Relaxed structures: Cmcm ZrGe2(010) on Fm-3m TaN(100)

5 cells of ZrGe2(010) on 8 of TaN(100), with [201] along [001]; the film is strained by +4.3% and +3.0% in the plane and −2.5% along its normal. The learned potential PET-MAD placed the film on the substrate, for up to three pairs of terminations. DFT then relaxed up to 6 Å on each side of the interface, with the rest of the substrate held and the rest of the film rigid, and the same atoms of each slab alone.

The interface (40 Ge, 48 N, 48 Ta and 20 Zr atoms), relaxed in r2SCAN+rVV10:
156
Lattice="6.2063 6.2063 0 -6.2063 6.2063 0 0 0 40.32" pbc="T T F"
N -0.277 3.003 7.041
N 2.826 3.003 7.041
N -3.381 6.106 7.041
N -0.277 6.106 7.041
N 2.826 6.106 7.041
N 5.929 6.106 7.041
N -0.277 9.209 7.041
N 2.826 9.209 7.041
Ta 1.272 1.448 7.402
Ta -1.831 4.551 7.402
Ta 1.272 4.551 7.402
Ta 4.376 4.551 7.402
Ta -1.831 7.654 7.402
Ta 1.272 7.654 7.402
Ta 4.376 7.654 7.402
Ta 1.272 10.757 7.402
Ta -0.238 3.025 9.327
Ta 2.865 3.025 9.327
Ta -3.341 6.128 9.327
Ta -0.238 6.128 9.327
Ta 2.865 6.128 9.327
Ta 5.969 6.128 9.327
Ta -0.238 9.231 9.327
Ta 2.865 9.231 9.327
N 1.314 1.476 9.578
N -1.789 4.58 9.578
N 1.314 4.58 9.578
N 4.418 4.579 9.578
N -1.789 7.683 9.578
N 1.314 7.683 9.578
N 4.418 7.683 9.578
N 1.314 10.786 9.578
N -0.301 3.011 11.582
N 2.802 3.011 11.582
N -3.404 6.114 11.582
N -0.301 6.114 11.582
N 2.802 6.114 11.582
N 5.905 6.114 11.582
N -0.301 9.217 11.582
N 2.802 9.217 11.582
Ta 1.259 1.462 11.793
Ta -1.844 4.565 11.793
Ta 1.259 4.565 11.793
Ta 4.362 4.565 11.793
Ta -1.844 7.668 11.793
Ta 1.259 7.668 11.793
Ta 4.362 7.668 11.793
Ta 1.259 10.771 11.793
Ta -0.235 2.849 13.806
Ta -3.371 5.956 13.817
Ta 2.837 5.951 13.812
Ta -0.247 6.293 13.833
Ta 5.966 6.29 13.818
Ta -0.241 9.052 13.802
Ta 2.842 3.146 13.866
N -1.627 4.574 13.9
N 1.105 4.569 13.898
N -1.986 7.662 13.926
N 4.223 7.663 13.913
Ta 2.844 9.365 13.857
N -1.626 10.78 13.896
N 1.109 10.771 13.911
N -4.739 7.661 13.998
N 1.47 7.663 13.98
N -0.292 3.104 15.976
Ta -1.94 4.55 16.037
Ta 1.401 4.522 16.029
Ta 4.265 4.565 16.027
N -3.363 6.151 16.022
N 2.837 6.158 16.003
N -0.303 9.318 15.977
N 2.901 2.906 16.13
N -0.223 6.003 16.103
N 5.979 6.01 16.094
Ta -1.667 7.627 16.076
Ta 4.525 7.631 16.057
N 2.894 9.114 16.122
Ta 1.384 10.72 16.054
Ta 1.239 1.491 16.193
Ta 1.235 7.696 16.168
N -1.848 4.513 18.12
N 4.343 4.54 18.111
N 1.374 4.59 18.146
N 4.373 7.5 18.145
Ta -0.141 2.862 18.184
N -1.805 7.497 18.174
Ta -0.119 9.063 18.183
N 1.371 10.825 18.17
N -4.679 7.494 18.311
N 1.516 7.453 18.264
Ta 2.798 2.92 18.364
Ta -0.103 6.153 18.381
Ta 6.11 6.214 18.357
Ta 2.751 9.125 18.374
Ta -3.222 5.982 18.989
Ta 3.011 5.982 19.004
Ge -0.215 2.898 20.876
Ge 2.291 4.027 20.935
Ge 4.852 5.388 20.937
Ge 3.48 7.925 20.948
Ge -0.227 9.075 20.872
Ge -3.874 4.104 20.968
Ge -1.401 5.4 20.966
Ge -5.165 6.533 20.99
Ge 0.941 6.58 20.971
Ge -2.73 7.874 20.987
Zr 1.594 2.257 23.075
Zr -2.052 3.465 23.078
Zr 2.856 5.978 23.08
Zr -0.844 7.255 23.096
Zr 0.383 10.902 23.072
Ge -3.324 5.971 23.722
Ge -2.107 9.708 23.741
Ge -0.854 0.987 23.753
Ge 0.393 4.744 23.764
Ge 1.649 8.459 23.754
Ge 2.255 4.106 25.507
Ge -1.469 5.347 25.507
Ge -5.193 6.588 25.507
Ge 3.496 7.83 25.507
Ge -0.228 9.071 25.507
Zr -0.229 2.865 26.18
Zr -3.953 4.106 26.18
Zr 4.736 5.348 26.18
Zr 1.012 6.589 26.18
Zr -2.711 7.83 26.18
Ge -0.849 1.003 28.345
Ge 1.634 2.243 28.341
Ge -2.09 3.484 28.341
Ge 0.392 4.726 28.345
Ge -3.331 5.968 28.345
Ge 2.875 5.967 28.341
Ge -0.848 7.208 28.341
Ge 1.634 8.45 28.345
Ge -2.09 9.691 28.345
Ge 0.393 10.932 28.341
Zr 2.25 4.102 30.468
Zr -1.474 5.343 30.468
Zr -5.198 6.584 30.468
Zr 3.491 7.826 30.468
Zr -0.233 9.067 30.468
Ge -0.231 2.864 31.217
Ge -3.955 4.105 31.217
Ge 4.734 5.346 31.217
Ge 1.01 6.587 31.217
Ge -2.713 7.829 31.217
Zr -0.853 1.002 33.215
Zr 0.388 4.725 33.215
Zr -3.335 5.967 33.215
Zr 1.63 8.449 33.215
Zr -2.094 9.69 33.215
Ge 1.632 2.242 33.299
Ge -2.092 3.483 33.299
Ge 2.873 5.965 33.299
Ge -0.85 7.207 33.299
Ge 0.391 10.93 33.299

The strained slab of Cmcm ZrGe2(010) alone (40 Ge and 20 Zr atoms), relaxed in r2SCAN+rVV10:
60
Lattice="6.2063 6.2063 0 -6.2063 6.2063 0 0 0 25.6" pbc="T T F"
Ge -0.2 3.003 6.693
Ge -3.924 4.245 6.69
Ge 2.284 4.243 6.655
Ge -1.438 5.489 6.653
Ge 4.767 5.485 6.689
Ge -5.163 6.729 6.655
Ge 1.037 6.729 6.69
Ge -2.686 7.969 6.69
Ge 3.527 7.973 6.654
Ge -0.197 9.213 6.659
Zr 1.661 2.382 8.909
Zr -2.062 3.624 8.908
Zr 2.903 6.106 8.904
Zr -0.821 7.348 8.908
Zr 0.42 11.072 8.909
Ge -0.821 1.141 9.227
Ge 0.421 4.865 9.227
Ge -3.303 6.106 9.226
Ge 1.662 8.588 9.227
Ge -2.062 9.83 9.227
Ge 2.286 4.245 11.152
Ge -1.438 5.487 11.152
Ge -5.162 6.728 11.152
Ge 3.527 7.969 11.152
Ge -0.196 9.21 11.152
Zr -0.197 3.005 11.826
Zr -3.921 4.246 11.826
Zr 4.768 5.487 11.826
Zr 1.044 6.728 11.826
Zr -2.68 7.97 11.826
Ge -0.817 1.142 13.991
Ge 1.666 2.382 13.987
Ge -2.058 3.624 13.987
Ge 0.424 4.866 13.991
Ge -3.3 6.107 13.991
Ge 2.907 6.106 13.987
Ge -0.817 7.347 13.987
Ge 1.665 8.59 13.991
Ge -2.059 9.831 13.991
Ge 0.424 11.071 13.987
Zr 2.281 4.241 16.114
Zr -1.442 5.483 16.114
Zr -5.166 6.724 16.114
Zr 3.523 7.965 16.114
Zr -0.201 9.206 16.114
Ge -0.199 3.003 16.863
Ge -3.923 4.244 16.863
Ge 4.766 5.486 16.863
Ge 1.042 6.727 16.863
Ge -2.682 7.968 16.863
Zr -0.821 1.141 18.861
Ge 1.664 2.381 18.944
Ge -2.06 3.622 18.944
Zr 0.42 4.865 18.861
Zr -3.304 6.106 18.861
Ge 2.905 6.105 18.944
Ge -0.819 7.346 18.944
Zr 1.661 8.589 18.861
Zr -2.062 9.83 18.861
Ge 0.422 11.07 18.944

The interface (40 Ge, 48 N, 48 Ta and 20 Zr atoms), relaxed in r2SCAN+rVV10:
156
Lattice="6.2063 6.2063 0 -6.2063 6.2063 0 0 0 40.32" pbc="T T F"
N -0.277 3.003 7.116
N 2.826 3.003 7.116
N -3.381 6.106 7.116
N -0.277 6.106 7.116
N 2.826 6.106 7.116
N 5.929 6.106 7.116
N -0.277 9.209 7.116
N 2.826 9.209 7.116
Ta 1.272 1.448 7.477
Ta -1.831 4.551 7.477
Ta 1.272 4.551 7.477
Ta 4.376 4.551 7.477
Ta -1.831 7.654 7.477
Ta 1.272 7.654 7.477
Ta 4.376 7.654 7.477
Ta 1.272 10.757 7.477
Ta -0.238 3.025 9.402
Ta 2.865 3.025 9.402
Ta -3.341 6.128 9.402
Ta -0.238 6.128 9.402
Ta 2.865 6.128 9.402
Ta 5.969 6.128 9.402
Ta -0.238 9.231 9.402
Ta 2.865 9.231 9.402
N 1.314 1.476 9.653
N -1.789 4.58 9.653
N 1.314 4.58 9.653
N 4.418 4.579 9.653
N -1.789 7.683 9.653
N 1.314 7.683 9.653
N 4.418 7.683 9.653
N 1.314 10.786 9.653
N -0.301 3.011 11.657
N 2.802 3.011 11.657
N -3.404 6.114 11.657
N -0.301 6.114 11.657
N 2.802 6.114 11.657
N 5.905 6.114 11.657
N -0.301 9.217 11.657
N 2.802 9.217 11.657
Ta 1.259 1.462 11.868
Ta -1.844 4.565 11.868
Ta 1.259 4.565 11.868
Ta 4.362 4.565 11.868
Ta -1.844 7.668 11.868
Ta 1.259 7.668 11.868
Ta 4.362 7.668 11.868
Ta 1.259 10.771 11.868
Ta -3.181 6.095 13.847
Ta -0.082 6.272 13.847
Ta -0.056 9.244 13.842
Ta 3.04 9.295 13.845
Ta -0.022 12.369 13.837
Ta -0.145 2.967 13.862
Ta 3.043 3.081 13.851
Ta 3.012 6.03 13.862
N 1.349 4.57 13.961
N 4.5 7.622 14.02
N 1.495 1.503 14.14
N -1.588 4.629 14.145
N -1.67 7.722 14.098
N 1.531 7.71 14.14
N -1.578 10.79 14.151
N 1.459 10.799 14.212
N -0.21 3.046 16.08
N 2.975 2.997 16.09
Ta 1.389 4.523 16.091
N 3.007 6.054 16.109
N 6.069 6.148 16.11
N -3.272 6.155 16.124
N -0.039 6.223 16.084
N -0.1 9.198 16.119
N 3.024 9.337 16.12
Ta 4.46 7.702 16.19
Ta -1.696 7.663 16.323
Ta 1.41 1.468 16.351
Ta -1.672 4.678 16.354
Ta 1.503 7.751 16.352
Ta -1.607 10.778 16.364
Ta 1.408 10.794 16.451
N 1.464 4.618 18.187
Ta 0.099 2.843 18.286
Ta 3.147 3.291 18.289
Ta -0.243 5.914 18.29
Ta 2.836 6.372 18.326
N 4.594 7.69 18.25
Ta -3.161 6.102 18.394
Ta 2.946 9.207 18.376
Ta -0.099 9.297 18.381
Ta -0.02 12.352 18.39
N -1.634 7.711 18.47
N -1.617 4.349 18.581
N 4.534 4.83 18.611
N -4.501 7.734 18.592
N 1.206 7.659 18.59
N 1.475 10.788 18.768
Zr -1.109 3.632 20.781
Zr 3.998 5.545 20.818
Zr 0.469 7.136 20.811
Zr -3.784 8.241 20.795
Ge 1.446 4.584 20.925
Zr 1.462 10.771 20.951
Ge 0.029 0.878 21.108
Ge 2.887 8.257 21.062
Ge -2.298 5.994 21.295
Ge -1.007 9.389 21.303
Ge -0.366 5.255 23.049
Ge 4.536 7.694 23.019
Ge 3.232 3.915 23.058
Ge -4.197 6.454 23.106
Ge 0.864 8.915 23.114
Zr -2.868 3.997 23.742
Zr -0.468 11.383 23.74
Zr 0.791 2.736 23.759
Zr 2.077 6.432 23.768
Zr -1.671 7.688 23.75
Ge 0.192 0.862 25.887
Ge -1.049 3.343 25.883
Ge 1.433 4.585 25.887
Ge -2.29 5.827 25.887
Ge 3.917 5.826 25.883
Ge 0.193 7.067 25.883
Ge -3.531 8.308 25.883
Ge 2.675 8.309 25.887
Ge -1.049 9.551 25.887
Ge 1.434 10.791 25.883
Zr 3.293 3.964 28.049
Zr -0.431 5.205 28.049
Zr -4.154 6.446 28.049
Zr 4.534 7.688 28.049
Zr 0.811 8.929 28.049
Ge 0.812 2.722 28.719
Ge -2.912 3.963 28.719
Ge 2.054 6.446 28.719
Ge -1.67 7.687 28.719
Ge -0.429 11.411 28.719
Ge -1.056 3.34 30.612
Ge 3.909 5.822 30.612
Ge 0.186 7.064 30.612
Ge -3.538 8.305 30.612
Ge 1.427 10.787 30.612
Zr 0.184 0.86 30.941
Zr 1.425 4.584 30.941
Zr -2.298 5.825 30.941
Zr 2.667 8.307 30.941
Zr -1.057 9.549 30.941
Ge 0.817 2.726 33.205
Ge -2.907 3.968 33.205
Ge 3.288 3.968 33.188
Ge -0.435 5.209 33.188
Ge -4.159 6.45 33.188
Ge 2.058 6.45 33.205
Ge -1.666 7.691 33.205
Ge 4.53 7.691 33.188
Ge 0.806 8.933 33.188
Ge -0.424 11.415 33.205

The strained slab of Cmcm ZrGe2(010) alone (40 Ge and 20 Zr atoms), relaxed in r2SCAN+rVV10:
60
Lattice="6.2063 6.2063 0 -6.2063 6.2063 0 0 0 25.6" pbc="T T F"
Ge 0.036 0.877 6.644
Ge 1.278 4.601 6.644
Ge -2.446 5.842 6.644
Ge 2.519 8.325 6.644
Ge -1.205 9.566 6.644
Zr -1.205 3.36 6.724
Zr 3.76 5.842 6.724
Zr 0.036 7.083 6.724
Zr -3.688 8.325 6.724
Zr 1.277 10.807 6.724
Ge 3.138 3.98 8.756
Ge -0.586 5.221 8.756
Ge -4.31 6.462 8.756
Ge 4.379 7.703 8.756
Ge 0.655 8.945 8.756
Zr 0.655 2.738 9.488
Zr -3.069 3.979 9.488
Zr 1.896 6.462 9.488
Zr -1.827 7.703 9.488
Zr -0.586 11.427 9.488
Ge 0.035 0.878 11.621
Ge -1.205 3.359 11.617
Ge 1.277 4.602 11.621
Ge -2.447 5.843 11.621
Ge 3.76 5.842 11.617
Ge 0.036 7.083 11.617
Ge -3.688 8.324 11.617
Ge 2.518 8.325 11.621
Ge -1.206 9.567 11.621
Ge 1.277 10.807 11.617
Zr 3.137 3.98 13.783
Zr -0.587 5.221 13.783
Zr -4.311 6.463 13.783
Zr 4.378 7.704 13.783
Zr 0.654 8.945 13.783
Ge 0.655 2.738 14.454
Ge -3.068 3.98 14.454
Ge 1.897 6.462 14.454
Ge -1.827 7.703 14.454
Ge -0.586 11.427 14.454
Ge -1.212 3.356 16.346
Ge 3.753 5.838 16.346
Ge 0.029 7.08 16.346
Ge -3.695 8.321 16.346
Ge 1.27 10.803 16.346
Zr 0.027 0.876 16.675
Zr 1.269 4.6 16.675
Zr -2.455 5.841 16.675
Zr 2.51 8.323 16.675
Zr -1.214 9.565 16.675
Ge 0.66 2.743 18.939
Ge -3.064 3.984 18.939
Ge 3.132 3.984 18.922
Ge -0.592 5.225 18.922
Ge -4.316 6.466 18.922
Ge 1.901 6.466 18.939
Ge -1.823 7.708 18.939
Ge 4.373 7.707 18.922
Ge 0.649 8.949 18.922
Ge -0.581 11.431 18.939

The interface (40 Ge, 48 N, 48 Ta and 20 Zr atoms), relaxed in r2SCAN+rVV10:
156
Lattice="6.2063 6.2063 0 -6.2063 6.2063 0 0 0 40.32" pbc="T T F"
N -0.277 3.003 7.069
N 2.826 3.003 7.069
N -3.381 6.106 7.069
N -0.277 6.106 7.069
N 2.826 6.106 7.069
N 5.929 6.106 7.069
N -0.277 9.209 7.069
N 2.826 9.209 7.069
Ta 1.272 1.448 7.43
Ta -1.831 4.551 7.43
Ta 1.272 4.551 7.43
Ta 4.376 4.551 7.43
Ta -1.831 7.654 7.43
Ta 1.272 7.654 7.43
Ta 4.376 7.654 7.43
Ta 1.272 10.757 7.43
Ta -0.238 3.025 9.355
Ta 2.865 3.025 9.355
Ta -3.341 6.128 9.355
Ta -0.238 6.128 9.355
Ta 2.865 6.128 9.355
Ta 5.969 6.128 9.355
Ta -0.238 9.231 9.355
Ta 2.865 9.231 9.355
N 1.314 1.476 9.606
N -1.789 4.58 9.606
N 1.314 4.58 9.606
N 4.418 4.579 9.606
N -1.789 7.683 9.606
N 1.314 7.683 9.606
N 4.418 7.683 9.606
N 1.314 10.786 9.606
N -0.301 3.011 11.61
N 2.802 3.011 11.61
N -3.404 6.114 11.61
N -0.301 6.114 11.61
N 2.802 6.114 11.61
N 5.905 6.114 11.61
N -0.301 9.217 11.61
N 2.802 9.217 11.61
Ta 1.259 1.462 11.821
Ta -1.844 4.565 11.821
Ta 1.259 4.565 11.821
Ta 4.362 4.565 11.821
Ta -1.844 7.668 11.821
Ta 1.259 7.668 11.821
Ta 4.362 7.668 11.821
Ta 1.259 10.771 11.821
Ta -3.415 5.957 13.846
Ta 5.994 6.289 13.797
Ta -0.288 2.821 13.902
N 1.268 4.344 13.864
N -1.599 4.611 13.894
N 4.378 4.807 13.889
Ta -0.065 6.133 13.87
Ta 2.644 6.133 13.902
N -1.816 7.449 13.881
N 4.183 7.644 13.918
N 1.284 7.919 13.917
Ta -3.203 9.206 13.883
Ta -0.462 9.253 13.907
Ta 2.855 9.431 13.863
N 1.094 10.753 14.049
N 1.46 1.493 14.076
Ta 4.315 4.483 15.996
Ta -1.961 4.574 15.988
Ta 1.339 4.67 15.957
N -3.365 6.222 16.047
Ta 1.247 7.612 16.013
Ta -1.766 7.739 15.979
Ta 4.534 7.708 16.041
N -0.245 3.159 16.075
N 5.876 6.021 16.052
N -0.305 6.089 16.092
N 2.825 9.142 16.104
N 2.774 2.943 16.169
N 2.885 6.194 16.151
N -0.248 9.265 16.157
Ta 1.181 1.453 16.306
Ta 1.347 10.811 16.262
N 1.358 4.674 18.037
N -1.815 7.546 18.038
N 4.345 4.546 18.109
N -1.771 4.575 18.076
N 4.321 7.724 18.127
N 1.202 7.665 18.209
Ta -0.266 2.94 18.274
Ta -3.38 6.089 18.29
Ta 5.979 6.103 18.293
Ta 2.699 9.466 18.34
Ta 2.724 3.103 18.43
N 0.959 10.63 18.428
N 1.304 1.429 18.643
Ta -0.231 5.967 18.646
Ta 2.902 6.135 18.62
Ta -0.535 9.065 18.739
Ge 1.291 7.681 20.481
Ge -0.028 4.049 20.66
Ge -3.494 5.088 20.722
Ge 4.911 6.341 20.722
Ge -2.309 9.006 20.746
Zr 1.268 1.456 21.083
Zr -2.373 2.648 21.386
Zr 2.454 5.145 21.39
Zr -1.206 6.51 21.41
Zr 0.19 10.254 21.369
Ge -0.536 2.083 23.468
Ge 1.908 3.292 23.463
Ge -1.782 4.557 23.513
Ge 4.425 4.581 23.503
Ge 0.65 5.841 23.507
Ge -5.501 5.876 23.473
Ge 3.159 7.03 23.5
Ge -3.071 7.069 23.461
Ge -0.515 8.357 23.5
Ge 1.974 9.528 23.505
Zr 0.073 3.953 25.633
Zr -3.651 5.194 25.633
Zr 5.038 6.436 25.633
Zr 1.314 7.677 25.633
Zr -2.41 8.918 25.633
Ge 1.316 1.47 26.304
Ge -2.408 2.711 26.304
Ge 2.557 5.194 26.304
Ge -1.167 6.435 26.304
Ge 0.074 10.159 26.304
Ge -0.545 2.092 28.013
Ge 4.42 4.575 28.013
Ge 0.696 5.816 28.013
Ge -3.028 7.057 28.013
Ge 1.937 9.54 28.013
Zr 1.936 3.334 28.687
Zr -1.787 4.575 28.687
Zr -5.511 5.816 28.687
Zr 3.178 7.058 28.687
Zr -0.546 8.299 28.687
Ge 1.318 1.471 30.893
Ge -2.406 2.712 30.893
Ge 0.081 3.953 30.893
Ge -3.643 5.194 30.893
Ge 2.559 5.195 30.893
Ge -1.165 6.436 30.893
Ge 5.046 6.436 30.893
Ge 1.322 7.677 30.893
Ge -2.401 8.918 30.893
Ge 0.077 10.16 30.893
Zr -0.55 2.09 33.021
Zr 4.415 4.572 33.021
Zr 0.691 5.814 33.021
Zr -3.033 7.055 33.021
Zr 1.932 9.537 33.021
Ge 1.935 3.334 33.457
Ge -1.788 4.575 33.457
Ge -5.512 5.816 33.457
Ge 3.177 7.058 33.457
Ge -0.547 8.299 33.457

The strained slab of Cmcm ZrGe2(010) alone (40 Ge and 20 Zr atoms), relaxed in r2SCAN+rVV10:
60
Lattice="6.2063 6.2063 0 -6.2063 6.2063 0 0 0 25.6" pbc="T T F"
Ge 0.076 3.97 6.486
Ge -3.648 5.212 6.488
Ge 5.041 6.453 6.491
Ge 1.317 7.694 6.487
Ge -2.406 8.935 6.487
Zr 1.317 1.488 6.974
Zr -2.407 2.729 6.974
Zr 2.558 5.212 6.974
Zr -1.166 6.453 6.974
Zr 0.076 10.177 6.974
Ge -0.544 2.109 9.11
Ge 1.939 3.35 9.114
Ge -1.785 4.591 9.114
Ge 4.421 4.592 9.11
Ge -5.509 5.832 9.114
Ge 0.698 5.833 9.11
Ge -3.026 7.074 9.11
Ge 3.18 7.074 9.114
Ge -0.544 8.315 9.114
Ge 1.939 9.557 9.11
Zr 0.077 3.971 11.272
Zr -3.647 5.212 11.272
Zr 5.042 6.454 11.272
Zr 1.318 7.695 11.272
Zr -2.406 8.936 11.272
Ge 1.319 1.488 11.943
Ge -2.405 2.729 11.943
Ge 2.561 5.212 11.943
Ge -1.163 6.453 11.943
Ge 0.078 10.177 11.943
Ge -0.542 2.11 13.652
Ge 4.423 4.593 13.652
Ge 0.7 5.834 13.652
Ge -3.024 7.075 13.652
Ge 1.941 9.557 13.652
Zr 1.94 3.352 14.326
Zr -1.784 4.593 14.326
Zr -5.508 5.834 14.326
Zr 3.181 7.076 14.326
Zr -0.543 8.317 14.326
Ge 1.321 1.489 16.532
Ge -2.402 2.73 16.532
Ge 0.085 3.971 16.532
Ge -3.639 5.212 16.532
Ge 2.563 5.213 16.532
Ge -1.161 6.454 16.532
Ge 5.05 6.454 16.532
Ge 1.326 7.695 16.532
Ge -2.398 8.936 16.532
Ge 0.08 10.178 16.532
Zr -0.547 2.108 18.66
Zr 4.418 4.59 18.66
Zr 0.694 5.832 18.66
Zr -3.029 7.073 18.66
Zr 1.936 9.555 18.66
Ge 1.939 3.352 19.096
Ge -1.785 4.593 19.096
Ge -5.508 5.834 19.096
Ge 3.18 7.076 19.096
Ge -0.543 8.317 19.096
